Relaxed structures from a DFT study of O on P's site next to interstitial H in InP (F-43m)

They can include metastable forms and reference structures, such as a clean host or a free molecule. Learned potentials proposed many of the starting structures, and made any amorphous part.

A periodic cell (HIn128OP127, charge +2), relaxed in HSE06:
257
Lattice="-11.8042 11.8042 11.8042 11.8042 -11.8042 11.8042 11.8042 11.8042 -11.8042" pbc="T T T"
In 11.824 8.859 -8.858
In 8.852 11.806 -8.854
P 7.419 7.413 -7.406
P 10.341 10.335 -7.384
P 7.372 13.27 -7.373
In 8.924 8.841 -5.893
P 7.426 10.361 -4.467
P 7.419 4.397 -4.39
P 19.172 4.423 -4.425
P 10.379 7.377 -4.427
P 16.23 7.376 -4.428
P 4.426 13.298 -4.426
H 3.589 8.29 -3.513
In 8.924 5.91 -2.963
In 11.824 2.946 -2.944
In 17.702 2.946 -2.945
In 14.767 5.896 -2.945
In 11.841 8.865 -2.939
In 8.907 11.848 -2.94
In 5.908 14.771 -2.947
In 6.229 9.14 -2.664
P 4.416 4.504 -1.552
P 7.372 1.486 -1.479
P 13.286 1.467 -1.465
P 19.178 1.471 -1.47
P 10.341 4.419 -1.469
P 16.228 4.413 -1.462
P 13.292 7.373 -1.469
P 4.386 10.334 -1.47
P 10.342 10.329 -1.474
P 7.378 13.278 -1.479
P 4.424 16.234 -1.478
P 1.479 19.185 -1.48
P 7.426 7.337 -1.442
In 0 0.006 -0.001
In 5.897 0.004 -0.002
In 11.804 -0.001 0.007
In 17.702 -0.002 0.004
In 14.76 2.932 0.02
In 20.651 2.947 0.003
In 2.948 2.988 -0.035
In 8.852 2.95 0.002
In 5.874 5.899 0.021
In 11.823 5.896 0.004
In 17.701 5.896 0.005
In 2.934 8.834 0.046
In 8.907 8.864 0.045
In 5.911 11.833 0.029
In 2.95 14.764 -0.004
In 0.011 17.704 -0.012
P 4.423 1.507 1.445
P 1.482 -1.466 1.467
P 7.374 -1.47 1.472
P 13.282 -1.484 1.486
P 19.176 -1.479 1.486
P 16.227 1.445 1.508
P -1.478 1.476 1.476
P 10.326 1.476 1.476
P 1.475 4.433 1.469
P 7.373 4.431 1.467
P 13.286 4.418 1.483
P 19.178 4.421 1.48
P 4.426 7.378 1.494
P 10.35 7.363 1.493
P 1.467 10.335 1.48
P 7.378 10.324 1.474
P -1.478 13.282 1.478
P 4.414 13.283 1.48
P 10.327 13.277 1.474
P 1.477 16.233 1.475
P 7.37 16.228 1.469
P -1.456 19.197 1.461
In 5.897 -2.945 2.947
In 11.791 -2.947 2.948
In 2.956 0.019 2.932
In 8.846 0.002 2.948
In -0.001 2.951 2.948
In 5.898 2.954 2.948
In -2.947 11.796 2.948
In 0.011 14.748 2.945
In -2.9 17.695 2.907
In 2.96 17.706 2.945
In 14.752 -0.035 2.988
In 11.804 2.948 2.951
In 17.702 2.948 2.954
In 2.941 5.895 2.966
In 8.849 5.899 2.956
In 14.757 5.903 2.955
In -0.007 8.849 2.957
In 5.908 8.856 2.968
In 11.816 8.856 2.965
In 2.95 11.8 2.96
In 8.856 11.807 2.956
In 5.904 14.757 2.954
P 7.368 -4.425 4.423
P 4.424 -1.462 4.413
P 10.321 -1.477 4.428
P 1.482 1.483 4.419
P 7.374 1.479 4.421
P 13.279 1.468 4.434
P -1.476 4.425 4.424
P 4.428 4.428 4.427
P 10.328 4.423 4.425
P 16.233 4.427 4.428
P -4.429 7.378 4.431
P 1.47 7.378 4.43
P 7.381 7.377 4.43
P 13.284 7.375 4.433
P -1.477 10.328 4.43
P 4.424 10.326 4.43
P 10.327 10.328 4.427
P -4.423 13.277 4.429
P 1.477 13.278 4.429
P 7.37 13.272 4.424
P -1.464 16.23 4.426
P 4.425 16.228 4.425
P 1.488 19.185 4.42
P 16.22 -1.552 4.504
In -5.588 17.401 5.597
In 14.608 -2.959 5.916
In 2.963 -2.946 5.896
In 8.834 -2.948 5.899
In 0.019 0.004 5.897
In 5.897 0.005 5.896
In 11.773 0.021 5.895
In 17.678 0.02 5.9
In -2.955 2.956 5.9
In 2.953 2.954 5.903
In 8.843 2.957 5.899
In 14.745 2.965 5.896
In -5.904 5.904 5.904
In -0.005 5.901 5.904
In 5.9 5.904 5.905
In 11.799 5.904 5.901
In -2.95 8.849 5.904
In 2.95 8.849 5.905
In 8.854 8.854 5.907
In 14.755 8.851 5.909
In -5.894 11.787 5.899
In 0.011 11.792 5.9
In 5.9 11.8 5.907
In 11.798 11.801 5.906
In -2.9 14.711 5.891
In 2.96 14.748 5.902
In 8.835 14.747 5.905
In 0.037 17.694 5.89
In 5.898 17.705 5.901
P 10.309 -4.426 7.379
P 1.488 -1.47 7.374
P 7.367 -1.472 7.376
P 13.234 -1.453 7.412
P -1.454 1.492 7.363
P 4.428 1.48 7.375
P 10.313 1.483 7.383
P -4.424 4.43 7.377
P 1.479 4.432 7.375
P 7.375 4.431 7.378
P 13.275 4.429 7.378
P -7.376 7.378 7.38
P -1.476 7.378 7.379
P 4.428 7.38 7.379
P 10.329 7.378 7.378
P -4.423 10.325 7.381
P 1.479 10.324 7.382
P 7.38 10.33 7.379
P 13.274 10.327 7.378
P -7.377 13.261 7.377
P -1.456 13.264 7.393
P 4.428 13.275 7.381
P 1.488 16.224 7.382
O 15.474 -4.195 7.61
In 14.608 -5.888 8.846
In 14.739 0.046 8.834
In 5.899 2.956 8.849
In 11.797 2.956 8.85
In 8.854 5.903 8.849
In 14.754 5.905 8.849
In 11.791 -8.856 8.858
In 8.834 -5.906 8.857
In 5.898 -2.953 8.852
In 11.741 -2.935 8.87
In 2.96 0.006 8.853
In 8.832 0.009 8.85
In 0.012 2.964 8.857
In -2.95 5.906 8.854
In 2.95 5.909 8.851
In -5.901 8.851 8.856
In -0.005 8.855 8.853
In 5.903 8.855 8.851
In 11.799 8.853 8.856
In -2.955 11.799 8.859
In 2.953 11.801 8.854
In 8.85 11.805 8.857
In -5.93 14.735 8.856
P 13.282 -10.318 10.321
P 10.321 -7.376 10.327
P 7.367 -4.429 10.332
P 4.425 -1.477 10.328
P 10.295 -1.46 10.344
P 1.478 1.477 10.326
P 7.368 1.483 10.331
P 13.271 1.48 10.335
P -1.477 4.426 10.328
P 4.424 4.43 10.326
P 10.328 4.429 10.329
P -4.425 7.378 10.33
P 1.47 7.377 10.328
P 7.381 7.381 10.326
P -7.376 10.329 10.328
P -1.475 10.33 10.335
P 4.428 10.328 10.33
P 10.329 10.334 10.331
P 13.234 -4.393 10.352
In 11.773 -5.91 11.826
In 2.96 -2.952 11.811
In 8.832 -2.954 11.813
In 0.012 0.007 11.812
In 5.903 -0.007 11.798
In 11.794 0 11.805
In 8.858 2.947 11.797
In -2.948 2.956 11.808
In 2.95 2.955 11.796
In -5.904 5.906 11.8
In -0.006 5.906 11.802
In 5.91 5.899 11.788
In -8.851 8.853 11.802
In -2.954 8.856 11.806
In 2.941 8.859 11.791
In 8.85 8.858 11.8
P 4.428 -4.429 13.285
P 10.313 -4.422 13.288
P 1.478 -1.478 13.281
P 7.368 -1.473 13.288
P 4.414 1.465 13.269
P 1.469 4.422 13.277
P 7.381 4.429 13.278
P -7.376 7.38 13.276
P -1.48 7.375 13.284
P 4.427 7.377 13.262
In 5.917 2.91 14.715
In -2.97 5.905 14.748
In 2.946 5.914 14.713
In 5.875 8.855 14.736
In 8.843 -5.906 14.762
In 5.899 -2.955 14.761
In 2.95 -0.009 14.76
In -0.008 2.95 14.755
P 4.424 -1.478 16.235
P 1.469 1.472 16.226
P -1.506 4.413 16.217
P 4.394 4.398 16.203
P 1.455 7.332 16.228
In 2.946 2.909 17.718
In -0.063 5.889 17.694
P 1.455 4.424 19.137
P -1.48 1.479 19.18
In 2.941 -0.013 20.664

A periodic cell (HIn128OP127, charge +2), relaxed in DD-r2SCAN (10.3% exact exchange):
257
Lattice="-11.784 11.784 11.784 11.784 -11.784 11.784 11.784 11.784 -11.784" pbc="T T T"
In 11.801 8.845 -8.843
P 7.401 7.402 -7.392
P 10.32 10.317 -7.373
In 8.905 8.827 -5.885
P 7.403 10.337 -4.461
P 7.401 4.392 -4.382
P 19.137 4.415 -4.418
P 10.357 7.364 -4.42
P 16.2 7.363 -4.42
H 3.573 8.291 -3.493
In 8.905 5.899 -2.957
In 11.801 2.941 -2.939
In 17.669 2.942 -2.94
In 14.739 5.886 -2.94
In 11.818 8.849 -2.935
In 8.883 11.822 -2.936
In 5.895 14.746 -2.943
In 6.19 9.101 -2.682
P 7.358 1.481 -1.476
P 13.261 1.464 -1.463
P 19.143 1.47 -1.468
P 10.32 4.411 -1.466
P 16.198 4.405 -1.459
P 4.41 4.495 -1.548
P 13.267 7.361 -1.467
P 4.375 10.313 -1.47
P 10.32 10.31 -1.473
P 7.361 13.254 -1.478
P 4.414 16.206 -1.475
P 7.404 7.323 -1.446
In 5.885 0.003 -0.001
In 11.783 -0.002 0.007
In 17.669 -0.002 0.003
In 8.835 2.944 0.002
In 14.733 2.927 0.02
In 20.614 2.943 0.001
In 2.941 2.983 -0.035
In 5.864 5.888 0.022
In 11.8 5.886 0.004
In 17.669 5.886 0.004
In 2.926 8.819 0.046
In 8.883 8.848 0.039
In 5.897 11.809 0.025
In 2.942 14.739 -0.003
P 4.413 1.505 1.442
P 1.477 -1.463 1.464
P 7.359 -1.468 1.47
P 13.258 -1.482 1.484
P 19.142 -1.476 1.481
P 16.197 1.442 1.505
P 10.307 1.472 1.474
P 22.091 1.474 1.473
P 1.471 4.426 1.466
P 7.359 4.422 1.466
P 13.261 4.411 1.48
P 19.144 4.414 1.476
P 4.416 7.365 1.492
P 10.326 7.351 1.486
P 16.202 7.362 1.477
P 1.462 10.317 1.478
P 7.362 10.306 1.47
P 13.256 10.308 1.474
P -1.478 13.259 1.476
P 4.405 13.259 1.475
P 10.307 13.254 1.471
P 1.472 16.205 1.473
P 7.355 16.2 1.466
P -1.458 19.164 1.459
In 5.885 -2.941 2.942
In 11.773 -2.943 2.947
In 2.949 0.02 2.927
In 8.83 0.001 2.943
In 20.619 0.002 2.944
In -0.002 2.946 2.943
In 5.886 2.947 2.944
In 11.782 2.942 2.946
In 17.67 2.944 2.948
In 14.729 5.893 2.949
In -2.944 11.777 2.943
In 8.837 11.786 2.95
In 0.008 14.723 2.94
In 5.891 14.731 2.947
In -2.9 17.664 2.904
In 2.953 17.676 2.94
In 14.725 -0.036 2.983
In 2.934 5.885 2.961
In 8.832 5.889 2.951
In -0.009 8.834 2.952
In 5.895 8.841 2.963
In 11.792 8.841 2.957
In 2.942 11.78 2.955
P 4.414 -1.46 4.405
P 10.303 -1.476 4.421
P 1.477 1.48 4.411
P 7.36 1.476 4.414
P 13.255 1.466 4.426
P 19.143 1.465 4.422
P -1.476 4.417 4.415
P 4.419 4.42 4.42
P 10.308 4.415 4.417
P 16.203 4.419 4.42
P -4.423 7.365 4.422
P 1.466 7.365 4.422
P 7.366 7.364 4.423
P 13.258 7.362 4.424
P -1.477 10.311 4.422
P 4.414 10.309 4.422
P 10.307 10.31 4.418
P 7.355 13.25 4.416
P -4.419 13.255 4.422
P 1.472 13.256 4.422
P -1.465 16.203 4.419
P 4.416 16.2 4.416
P 1.483 19.153 4.412
P 16.194 -1.549 4.495
In -5.59 17.381 5.597
In 14.595 -2.954 5.91
In 2.955 -2.941 5.886
In 8.818 -2.943 5.889
In 0.016 0.004 5.886
In 5.885 0.004 5.886
In 11.753 0.019 5.885
In 17.648 0.022 5.888
In 2.945 2.948 5.893
In -2.952 2.951 5.889
In 8.827 2.951 5.888
In 14.718 2.961 5.885
In -5.896 5.894 5.894
In -0.007 5.89 5.894
In 5.888 5.893 5.895
In 11.777 5.893 5.89
In -2.947 8.833 5.893
In 2.942 8.834 5.895
In 8.837 8.839 5.896
In 14.727 8.835 5.898
In -5.887 11.766 5.889
In 0.008 11.773 5.89
In 5.888 11.78 5.896
In 11.775 11.781 5.895
In -2.9 14.687 5.881
In 2.953 14.724 5.892
In 8.818 14.722 5.895
In 0.034 17.664 5.88
In 5.886 17.674 5.89
P 10.29 -4.418 7.366
P 1.483 -1.467 7.361
P 7.353 -1.47 7.363
P 13.213 -1.453 7.398
P -1.458 1.486 7.351
P 4.418 1.477 7.362
P 10.295 1.48 7.37
P 16.2 1.491 7.365
P -4.418 4.422 7.364
P 1.473 4.423 7.363
P 7.361 4.422 7.365
P 13.25 4.421 7.365
P -7.366 7.366 7.367
P -1.475 7.365 7.366
P 4.418 7.367 7.366
P 10.309 7.366 7.365
P -4.417 10.307 7.368
P 1.473 10.307 7.369
P 7.366 10.313 7.366
P 13.249 10.309 7.364
P -7.367 13.238 7.364
P -1.458 13.243 7.381
P 4.418 13.253 7.368
P 1.483 16.196 7.369
O 15.475 -4.172 7.612
In 11.773 -8.837 8.841
In 8.818 -5.895 8.841
In 14.595 -5.874 8.83
In 5.886 -2.948 8.837
In 2.952 0.006 8.838
In 8.815 0.008 8.835
In 14.71 0.046 8.82
In 0.007 2.957 8.841
In 5.886 2.95 8.834
In 11.775 2.952 8.834
In -2.947 5.896 8.839
In 2.943 5.898 8.835
In 8.837 5.893 8.834
In 14.726 5.895 8.834
In -5.893 8.835 8.841
In -0.007 8.839 8.837
In 5.891 8.84 8.835
In 11.777 8.837 8.84
In -2.951 11.778 8.844
In 2.946 11.781 8.838
In 8.835 11.787 8.84
In -5.92 14.707 8.841
In 11.721 -2.93 8.854
P 13.258 -10.3 10.302
P 10.303 -7.363 10.308
P 7.353 -4.421 10.314
P 13.213 -4.386 10.331
P 4.415 -1.474 10.31
P 10.276 -1.458 10.326
P 1.472 1.473 10.308
P 7.353 1.48 10.313
P 13.246 1.478 10.317
P -1.477 4.418 10.31
P 4.414 4.422 10.308
P 10.307 4.422 10.311
P -4.418 7.366 10.313
P 1.465 7.364 10.309
P 7.367 7.368 10.307
P 13.257 7.368 10.307
P -7.365 10.311 10.31
P -1.475 10.312 10.317
P 4.419 10.31 10.311
P 10.309 10.317 10.312
In 11.783 -11.777 11.782
In 11.753 -5.899 11.803
In 2.952 -2.947 11.79
In 8.815 -2.949 11.792
In 0.008 0.006 11.79
In 5.89 -0.006 11.778
In 11.771 0.001 11.785
In -2.947 2.949 11.787
In 2.942 2.95 11.775
In 8.84 2.942 11.777
In -5.896 5.896 11.78
In -0.009 5.895 11.781
In 5.897 5.889 11.766
In 11.792 5.89 11.773
In -8.838 8.838 11.781
In -2.949 8.84 11.787
In 2.935 8.843 11.77
In 8.833 8.843 11.778
P 4.404 1.464 13.248
P 4.417 7.364 13.238
P 10.295 -4.414 13.264
P 7.353 -1.471 13.265
P 1.464 4.414 13.254
P 7.365 4.421 13.255
P -7.366 7.367 13.253
P -1.476 7.363 13.263
In 8.827 -5.896 14.735
In 5.886 -2.95 14.735
In 2.942 -0.009 14.734
In -0.011 2.945 14.729
In 5.904 2.908 14.692
In -2.966 5.894 14.723
In 2.938 5.903 14.687
In 5.864 8.841 14.707
P 4.414 -1.476 16.206
P 1.464 1.47 16.198
P -1.503 4.406 16.19
P 4.383 4.394 16.178
P 1.458 7.32 16.206
P -4.431 7.366 16.199
In 2.939 2.904 17.688
In -0.062 5.88 17.664
P -1.476 1.479 19.147
P 1.457 4.422 19.105
In 2.935 -0.014 20.628

A periodic cell (HIn128OP127, charge +2), relaxed in r2SCAN:
257
Lattice="-11.8135 11.8135 11.8135 11.8135 -11.8135 11.8135 11.8135 11.8135 -11.8135" pbc="T T T"
In 11.831 8.866 -8.865
P 7.42 7.42 -7.412
P 10.346 10.343 -7.391
In 8.927 8.849 -5.9
P 7.419 10.36 -4.472
P 7.42 4.401 -4.393
P 10.383 7.382 -4.431
P 16.24 7.382 -4.432
H 3.561 8.324 -3.489
In 8.927 5.914 -2.964
In 5.91 14.783 -2.951
In 11.831 2.948 -2.947
In 17.714 2.949 -2.948
In 14.776 5.9 -2.948
In 11.847 8.871 -2.943
In 8.901 11.848 -2.943
In 6.186 9.108 -2.705
P 4.422 4.504 -1.55
P 7.377 1.484 -1.479
P 13.294 1.468 -1.467
P 19.191 1.473 -1.472
P 10.346 4.422 -1.47
P 16.238 4.416 -1.463
P 7.419 7.341 -1.453
P 13.3 7.379 -1.471
P 4.384 10.339 -1.474
P 10.345 10.336 -1.477
P 7.38 13.287 -1.482
P 4.426 16.247 -1.479
In 5.9 0.002 -0.001
In 11.812 -0.002 0.007
In 17.714 -0.001 0.003
In 14.769 2.934 0.019
In 2.948 2.99 -0.035
In 8.857 2.951 0.002
In 20.666 2.95 0.001
In 5.88 5.902 0.023
In 11.829 5.901 0.004
In 17.713 5.901 0.004
In 2.934 8.843 0.047
In 8.901 8.87 0.035
In 5.912 11.836 0.023
In 2.95 14.775 -0.003
P 4.424 1.508 1.446
P 1.481 -1.467 1.468
P 7.378 -1.472 1.474
P 13.291 -1.485 1.487
P 19.191 -1.479 1.485
P 16.238 1.446 1.508
P 10.333 1.476 1.477
P 22.147 1.477 1.476
P 1.475 4.436 1.47
P 7.377 4.433 1.47
P 13.294 4.422 1.484
P 19.192 4.425 1.479
P 4.427 7.383 1.495
P 10.35 7.37 1.488
P 16.242 7.381 1.481
P 1.465 10.343 1.483
P 7.38 10.331 1.474
P 13.289 10.334 1.477
P -1.481 13.292 1.479
P 4.416 13.291 1.478
P 10.333 13.288 1.474
P 1.476 16.246 1.476
P 7.374 16.24 1.47
P -1.461 19.212 1.463
In 5.9 -2.948 2.949
In 2.956 0.019 2.935
In -2.951 11.806 2.95
In 0.009 14.76 2.947
In -2.907 17.708 2.911
In 2.96 17.72 2.947
In 11.805 -2.95 2.956
In 8.852 0.001 2.95
In 14.762 -0.035 2.99
In 20.67 0.002 2.952
In 11.811 2.95 2.953
In -0.002 2.953 2.95
In 5.9 2.955 2.952
In 17.714 2.951 2.955
In 2.942 5.9 2.968
In 8.855 5.904 2.958
In 14.766 5.908 2.956
In -0.009 8.856 2.959
In 5.91 8.862 2.97
In 11.82 8.863 2.963
In 2.95 11.81 2.962
In 8.86 11.816 2.957
In 5.906 14.767 2.954
P 4.425 -1.463 4.416
P 10.328 -1.48 4.432
P 1.48 1.483 4.423
P 7.378 1.479 4.425
P 13.288 1.47 4.437
P 19.191 1.47 4.433
P -1.479 4.428 4.427
P 4.43 4.431 4.431
P 10.334 4.426 4.428
P 16.243 4.431 4.431
P -4.434 7.383 4.433
P 1.47 7.383 4.433
P 7.384 7.382 4.434
P 13.29 7.381 4.434
P -1.48 10.336 4.433
P 4.426 10.334 4.433
P 10.333 10.336 4.429
P -4.43 13.287 4.432
P 1.476 13.289 4.433
P 7.374 13.283 4.427
P -1.468 16.243 4.43
P 4.427 16.24 4.427
P 1.487 19.2 4.423
P 16.236 -1.551 4.504
In -5.605 17.427 5.614
In 8.84 -2.95 5.903
In 14.637 -2.958 5.927
In 2.962 -2.948 5.901
In 0.015 0.004 5.902
In 5.9 0.004 5.901
In 11.783 0.019 5.899
In 17.693 0.022 5.902
In -2.959 2.958 5.904
In 2.952 2.956 5.908
In 8.849 2.959 5.903
In 14.755 2.968 5.9
In -5.911 5.909 5.908
In -0.007 5.905 5.909
In 5.903 5.908 5.909
In 11.806 5.908 5.905
In -2.954 8.855 5.908
In 2.95 8.856 5.91
In 8.859 8.861 5.911
In 14.763 8.857 5.912
In -5.901 11.795 5.904
In 0.008 11.802 5.904
In 5.903 11.81 5.911
In 11.805 11.81 5.91
In -2.907 14.724 5.894
In 2.96 14.76 5.907
In 8.841 14.76 5.909
In 0.034 17.708 5.895
In 5.901 17.718 5.905
P 10.315 -4.429 7.384
P 1.487 -1.471 7.379
P 7.371 -1.474 7.381
P 13.246 -1.456 7.417
P -1.464 1.488 7.37
P 4.429 1.48 7.381
P 10.321 1.483 7.388
P 16.241 1.495 7.383
P -4.429 4.434 7.382
P 1.476 4.434 7.381
P 7.379 4.433 7.384
P 13.283 4.433 7.384
P -7.384 7.384 7.386
P -1.479 7.383 7.384
P 4.429 7.385 7.384
P 10.335 7.384 7.383
P -4.428 10.333 7.387
P 1.477 10.333 7.387
P 7.385 10.339 7.384
P 13.282 10.335 7.383
P -7.385 13.27 7.383
P -1.461 13.276 7.399
P 4.429 13.286 7.386
P 1.487 16.236 7.387
P 7.372 16.24 7.385
O 15.531 -4.167 7.647
In 14.747 0.047 8.843
In 11.805 -8.858 8.864
In 8.84 -5.91 8.863
In 14.637 -5.886 8.855
In 5.9 -2.955 8.859
In 11.75 -2.938 8.876
In 2.959 0.006 8.86
In 8.837 0.008 8.857
In 0.006 2.963 8.863
In 5.901 2.958 8.856
In 11.804 2.959 8.856
In -2.954 5.91 8.861
In 2.95 5.912 8.857
In 8.859 5.908 8.856
In 14.763 5.91 8.856
In -5.907 8.857 8.863
In -0.007 8.862 8.859
In 5.906 8.863 8.857
In 11.807 8.859 8.862
In -2.959 11.807 8.866
In 2.953 11.811 8.86
In 8.858 11.817 8.862
In -5.934 14.743 8.863
P 13.291 -10.327 10.328
P 10.328 -7.382 10.334
P 7.371 -4.432 10.34
P 4.426 -1.478 10.336
P 1.475 1.477 10.334
P 7.372 1.484 10.339
P 13.278 1.483 10.344
P -1.481 4.429 10.336
P 4.425 4.433 10.334
P 10.333 4.433 10.337
P -4.429 7.384 10.339
P 1.469 7.383 10.335
P 7.385 7.387 10.333
P 13.29 7.387 10.333
P -7.384 10.336 10.336
P -1.478 10.338 10.343
P 4.43 10.336 10.337
P 10.335 10.343 10.338
P 13.246 -4.397 10.357
P 10.302 -1.462 10.352
In 11.812 -11.807 11.812
In 11.783 -5.914 11.833
In 2.959 -2.954 11.819
In 8.837 -2.957 11.822
In 0.008 0.006 11.819
In 5.905 -0.006 11.808
In 11.801 0.001 11.814
In 8.862 2.949 11.806
In -2.954 2.956 11.816
In 2.949 2.957 11.805
In -5.91 5.911 11.81
In -0.008 5.91 11.811
In 5.912 5.903 11.796
In 11.821 5.904 11.803
In -8.86 8.86 11.811
In -2.956 8.862 11.817
In 2.942 8.866 11.799
In 8.855 8.865 11.808
P 10.321 -4.426 13.297
P 7.372 -1.475 13.298
P 4.415 1.467 13.281
P 1.467 4.425 13.287
P 7.384 4.432 13.287
P -7.384 7.386 13.286
P -1.479 7.381 13.297
P 4.429 7.382 13.27
In 5.92 2.915 14.729
In 2.947 5.918 14.725
In 5.879 8.863 14.744
In 8.849 -5.911 14.772
In 5.901 -2.958 14.771
In 2.949 -0.009 14.771
In -0.01 2.953 14.766
In -2.973 5.909 14.76
P 4.425 -1.48 16.247
P 1.467 1.474 16.239
P -1.506 4.418 16.231
P 4.394 4.405 16.219
P 1.464 7.34 16.25
P -4.442 7.384 16.24
In 2.947 2.911 17.732
In -0.06 5.895 17.709
P -1.479 1.484 19.195
P 1.464 4.436 19.154
In 2.942 -0.015 20.679
